Relaxed crystal structures

Co3Se4 (Fd-3m), relaxed in r2SCAN+rVV10:
{"group": "Fd-3m", "origin": 2, "cell": {"a": 9.934}, "sites": [["Co", "8a", 0.125, 0.125, 0.125], ["Co", "16d", 0.5, 0.5, 0.5], ["Se", "32e", 0.2615, 0.2615, 0.2615]]}

Co3Se4 (C2/m), relaxed in r2SCAN+rVV10:
{"group": "I2/m", "cell": {"a": 6.156, "b": 3.561, "c": 10.585, "beta": 89.78}, "sites": [["Co", "2a", 0, 0, 0], ["Co", "4i", 0.9893, 0, 0.2548], ["Se", "4i", 0.3337, 0, 0.3638], ["Se", "4i", 0.3316, 0, 0.8681]]}

Mn2Se3 (C2/m), relaxed in r2SCAN+rVV10:
{"group": "C2/m", "cell": {"a": 6.36, "b": 11.006, "c": 6.424, "beta": 110.09}, "sites": [["Mn", "2a", 0, 0, 0], ["Mn", "2d", 0, 0.5, 0.5], ["Mn", "4g", 0, 0.3401, 0], ["Se", "4i", 0.2553, 0, 0.7415], ["Se", "8j", 0.2502, 0.3374, 0.7681]]}

Fe3Se8 (R-3), relaxed in r2SCAN+rVV10:
{"group": "R-3", "cell": {"a": 8.278, "c": 10.037}, "sites": [["Fe", "9d", 0.5, 0, 0.5], ["Se", "6c", 0, 0, 0.1233], ["Se", "18f", 0.0081, 0.261, 0.3713]]}

Mn2Se3 (R-3), relaxed in r2SCAN+rVV10:
{"group": "R-3", "cell": {"a": 6.378, "c": 17.829}, "sites": [["Mn", "3a", 0, 0, 0], ["Mn", "3b", 0, 0, 0.5], ["Mn", "6c", 0, 0, 0.3271], ["Se", "18f", 0.3376, -0.0031, 0.2525]]}
